Relaxed structures from a DFT study of a free-standing (100) film of 8 cation layers cut from tetragonal (P42/nmc) Hf0.5Zr0.5O2; indexed on a 3.6 × 3.6 × 5.2 Å cell, Hf and Zr in alternate planes, with 3 × (O replaced by NH) on each face per 37 Å² cell

They can include metastable forms, forms that only their symmetry keeps from distorting, and reference structures, such as a clean host or a free molecule. Many lattices were held, and may come from another functional. Learned potentials proposed many of the starting structures, and made any amorphous part.

A film (6 H, 8 Hf, 6 N, 26 O and 8 Zr atoms), relaxed in r2SCAN+rVV10:
54
Lattice="5.1805 0 0 0 7.1601 0 0 0 30.5" pbc="T T F"
H 2.873 1.722 7.022
H 4.227 1.699 7.932
H 0.21 5.421 7.897
N 3.206 1.723 7.988
N 0.95 5.43 8.595
O 3.404 5.422 8.938
O 0.94 1.761 9.094
Zr 2.258 3.585 9.141
Hf 2.158 7.156 9.165
Zr 4.799 5.337 10.415
O 3.629 0.244 10.59
N 3.652 3.369 10.594
O 1.05 3.761 10.831
Hf 5.153 1.824 10.939
O 1.035 6.974 10.857
O 1.485 1.804 12.416
O 4.167 5.45 12.419
Hf 2.607 3.567 12.495
Zr 2.584 7.131 12.625
O 4.051 1.762 12.685
O 1.669 5.338 12.851
O 3.66 3.664 14.306
Hf 0.008 5.373 14.262
O 1.055 0.039 14.353
O 1.022 3.525 14.351
O 3.62 7.09 14.382
Zr 5.166 1.766 14.453
Zr 2.603 3.597 16.047
O 1.534 5.325 16.146
O 4.15 5.433 16.118
O 4.11 1.699 16.194
O 1.567 1.837 16.15
Hf 2.582 7.15 16.238
O 0.92 0.025 17.65
O 3.718 3.601 17.815
Zr 0.005 5.393 17.875
Hf 5.163 1.797 18.005
O 1.104 3.56 18.084
O 3.603 7.075 18.081
Hf 2.617 3.541 19.561
O 1.555 5.55 19.643
O 1.539 1.603 19.669
N 4.118 1.995 19.907
O 4.141 5.121 19.909
Zr 2.971 0.028 20.085
Hf 0.432 5.369 21.335
Zr 0.332 1.78 21.36
O 1.649 3.603 21.407
O 4.367 7.103 21.562
N 1.64 7.095 21.904
N 4.564 3.644 22.512
H 3.544 3.668 22.568
H 2.38 7.105 22.604
H 4.897 3.645 23.478

A film (6 H, 8 Hf, 6 N, 26 O and 8 Zr atoms), relaxed in r2SCAN+rVV10:
54
Lattice="5.1805 0 0 0 7.1601 0 0 0 30.4" pbc="T T F"
H 2.916 1.726 6.979
N 3.263 1.732 7.939
H 4.282 1.705 7.866
H 4.317 5.474 7.917
N 3.545 5.441 8.58
O 1.079 5.423 8.821
O 0.989 1.766 9.015
Zr 2.318 3.605 9.071
Hf 2.22 7.159 9.119
Zr 4.85 5.344 10.358
N 3.661 3.421 10.53
O 3.615 0.203 10.551
O 1.055 3.725 10.791
O 1.015 7.05 10.818
Hf 0.042 1.841 10.884
O 1.522 1.823 12.398
Hf 2.634 3.593 12.44
O 4.182 5.439 12.367
O 4.09 1.776 12.604
Zr 2.596 7.147 12.575
O 1.677 5.354 12.766
Hf 0.023 5.385 14.199
O 1.066 0.041 14.299
O 1.037 3.553 14.302
O 3.676 3.661 14.253
O 3.634 7.115 14.321
Zr 0.008 1.783 14.389
Zr 2.624 3.605 15.996
O 4.136 1.712 16.139
O 1.592 1.847 16.078
O 1.566 5.338 16.106
O 4.178 5.45 16.053
Hf 2.607 0.003 16.184
O 0.948 0.043 17.595
O 3.746 3.619 17.758
Zr 0.035 5.407 17.812
Hf 0.004 1.809 17.95
O 1.132 3.568 18.024
O 3.631 7.084 18.024
Hf 2.642 3.554 19.505
O 1.564 1.616 19.614
O 1.578 5.561 19.584
N 4.141 2.007 19.849
O 4.165 5.132 19.854
Zr 2.995 0.038 20.028
Zr 0.356 1.791 21.302
O 1.674 3.616 21.349
Hf 0.456 5.379 21.277
O 4.391 7.115 21.504
N 1.664 7.104 21.847
H 3.568 3.678 22.512
N 4.589 3.655 22.456
H 2.404 7.114 22.546
H 4.923 3.655 23.421

A film (6 H, 8 Hf, 6 N, 26 O and 8 Zr atoms), relaxed in r2SCAN+rVV10:
54
Lattice="5.1805 0 0 0 7.1601 0 0 0 30.4" pbc="T T F"
H 2.889 1.718 6.99
H 4.256 1.697 7.876
H 4.293 5.465 7.928
N 3.237 1.724 7.951
N 3.52 5.433 8.59
O 1.055 5.417 8.832
O 0.964 1.758 9.026
Zr 2.293 3.597 9.082
Hf 2.196 7.152 9.13
Zr 4.825 5.338 10.369
N 3.636 3.413 10.541
O 3.59 0.196 10.56
O 1.03 3.717 10.8
O 0.991 7.044 10.831
Hf 0.018 1.833 10.894
O 1.496 1.818 12.41
Hf 2.612 3.585 12.45
O 4.156 5.433 12.376
O 4.063 1.765 12.613
Zr 2.571 7.138 12.588
O 1.651 5.343 12.773
Hf 0.001 5.378 14.206
O 1.043 0.034 14.295
O 1.017 3.547 14.32
O 3.653 3.656 14.259
O 3.614 7.101 14.335
Zr 5.171 1.779 14.39
Zr 2.602 3.595 16.009
O 4.119 1.718 16.14
O 1.575 1.826 16.08
O 1.55 5.34 16.105
O 4.159 5.431 16.065
Hf 2.591 7.156 16.194
O 0.941 0.03 17.627
O 3.709 3.608 17.787
Zr 0.021 5.396 17.812
Hf 5.161 1.789 17.95
O 1.096 3.556 17.99
O 3.617 7.101 18.024
Hf 2.574 3.54 19.506
O 1.562 1.657 19.6
O 1.601 5.49 19.569
O 4.182 5.178 19.839
N 4.136 1.961 19.859
Zr 2.948 0.036 20.031
Zr 0.3 1.776 21.318
Hf 0.396 5.382 21.27
O 1.628 3.616 21.374
O 1.538 7.118 21.567
N 4.253 7.1 21.81
N 4.535 3.65 22.449
H 3.516 3.678 22.524
H 3.481 7.069 22.472
H 4.883 3.657 23.41

A film (6 H, 8 Hf, 6 N, 26 O and 8 Zr atoms), relaxed in r2SCAN+rVV10:
54
Lattice="5.1805 0 0 0 7.1601 0 0 0 30.5" pbc="T T F"
H 1.948 1.737 7.009
H 0.521 1.737 7.801
N 1.533 1.741 7.943
H 0.472 5.357 8.02
N 1.387 5.388 8.466
O 3.831 1.775 8.983
O 3.812 5.343 8.999
Zr 2.485 3.615 9.077
Hf 2.457 7.122 9.092
O 0.894 3.446 10.35
N 1.057 0.135 10.549
Zr 5.106 5.467 10.59
Hf 4.896 1.764 10.732
O 3.496 3.546 10.841
O 3.651 7.127 10.807
O 1.44 5.298 12.382
Zr 2.453 0.002 12.534
O 4.042 5.35 12.537
O 4.009 1.779 12.585
O 1.436 1.882 12.588
Hf 2.57 3.606 12.666
O 0.968 7.114 14.216
Zr 0.009 1.797 14.3
Hf 5.074 5.386 14.274
O 3.643 3.601 14.378
O 1.048 3.657 14.411
O 3.556 7.13 14.353
O 1.547 1.726 16.089
O 4.133 1.785 16.122
O 4.221 5.415 16.147
Zr 2.587 3.587 16.2
Hf 2.702 7.158 16.225
O 1.629 5.43 16.283
Hf 0.026 1.778 17.833
O 1.159 3.501 17.911
O 3.767 3.606 17.915
O 3.734 0.035 17.963
Zr 0.143 5.382 17.966
O 1.155 0.086 18.119
O 4.281 1.84 19.659
O 4.126 5.417 19.693
Hf 2.881 3.62 19.769
Zr 2.67 7.077 19.91
N 1.539 5.248 19.951
O 1.703 1.938 20.15
Zr 0.112 1.769 21.423
Hf 0.139 5.422 21.408
O 3.966 0.042 21.501
O 3.947 3.61 21.518
N 1.21 7.157 22.033
H 2.125 0.027 22.479
N 1.064 3.643 22.557
H 2.076 3.648 22.7
H 0.649 3.647 23.491

A film (6 H, 8 Hf, 6 N, 26 O and 8 Zr atoms), relaxed in r2SCAN+rVV10:
54
Lattice="5.1805 0 0 0 7.1601 0 0 0 30.7" pbc="T T F"
H 3.169 5.278 7.012
H 0.569 1.606 7.835
H 4.537 5.348 7.893
N 3.518 5.318 7.971
N 1.258 1.595 8.584
O 3.732 1.672 8.925
O 1.29 5.318 9.145
Hf 2.51 7.071 9.15
Zr 2.589 3.443 9.166
Hf 5.127 1.695 10.406
O 4.053 6.813 10.467
N 4.01 3.672 10.644
O 1.401 3.183 10.814
O 1.478 0.213 10.912
Zr 0.269 5.232 10.937
O 1.853 5.206 12.246
O 4.323 1.513 12.332
Hf 2.942 3.498 12.504
Zr 2.829 7.096 12.628
O 4.334 5.517 12.754
O 1.88 1.831 13.037
O 4.143 3.41 14.173
O 1.45 6.829 14.218
Zr 0.249 1.798 14.26
O 4.017 0.168 14.588
O 1.421 3.806 14.607
Hf 0.01 5.309 14.632
Hf 2.579 0.061 16.068
O 1.167 1.564 16.094
O 3.752 5.203 16.112
Zr 2.34 3.573 16.441
O 3.627 1.961 16.526
O 1.139 5.702 16.482
O 0.709 3.54 17.663
O 3.435 7.015 17.946
Zr 4.939 5.435 18.072
Hf 4.827 1.873 18.195
O 3.446 3.858 18.368
O 0.734 0.164 18.454
Zr 2.319 0.14 19.763
O 1.11 5.158 19.787
O 1.188 2.187 19.886
N 3.759 1.699 20.056
O 3.716 5.718 20.232
Hf 2.642 3.676 20.294
Zr 5.18 1.927 21.534
Hf 0.078 5.459 21.549
O 1.298 0.052 21.555
O 4.037 3.698 21.775
N 1.33 3.776 22.116
N 4.25 0.053 22.729
H 3.232 0.024 22.806
H 2.019 3.766 22.865
H 4.599 0.086 23.688

A film (6 H, 8 Hf, 6 N, 26 O and 8 Zr atoms), relaxed in r2SCAN+rVV10:
54
Lattice="5.1805 0 0 0 7.1601 0 0 0 30.8" pbc="T T F"
H 2.019 1.558 7.018
H 0.64 1.595 7.885
H 4.584 5.211 7.902
N 1.657 1.586 7.973
N 3.856 5.211 8.615
O 1.402 5.292 8.965
O 3.852 1.697 9.206
Zr 2.616 3.466 9.163
Hf 2.573 7.016 9.217
O 1 3.188 10.372
Zr 0.02 5.277 10.462
N 1.165 0.106 10.714
O 3.772 6.801 10.858
Hf 4.914 1.634 10.966
O 3.592 3.781 10.951
O 3.413 1.65 12.365
O 0.838 4.974 12.373
Zr 2.266 7.118 12.56
Hf 2.384 3.525 12.719
O 0.904 1.975 12.773
O 3.305 5.409 13.055
O 0.955 6.953 14.155
O 3.766 3.304 14.275
Hf 4.921 5.322 14.271
Zr 5.14 1.69 14.627
O 3.684 0.214 14.666
O 1.206 3.791 14.657
O 1.384 1.585 16.141
O 4.084 5.164 16.132
Zr 2.63 3.685 16.172
Hf 2.849 0.053 16.528
O 4.005 2.072 16.524
O 1.633 5.583 16.643
O 4.465 7.127 17.743
O 1.687 3.401 18.027
Hf 0.207 1.851 18.078
Zr 0.326 5.419 18.24
O 1.753 0.402 18.427
O 4.359 3.727 18.433
O 4.182 1.596 19.848
Hf 2.859 3.743 19.833
O 4.001 5.736 19.941
N 1.427 5.271 20.085
Zr 2.572 0.1 20.337
O 1.594 2.189 20.429
Zr 5.157 1.912 21.636
O 3.921 3.68 21.593
Hf 0.018 5.521 21.583
O 1.19 0.085 21.834
N 3.916 0.167 22.184
N 0.934 3.793 22.827
H 3.19 0.167 22.898
H 1.952 3.785 22.915
H 0.573 3.821 23.782
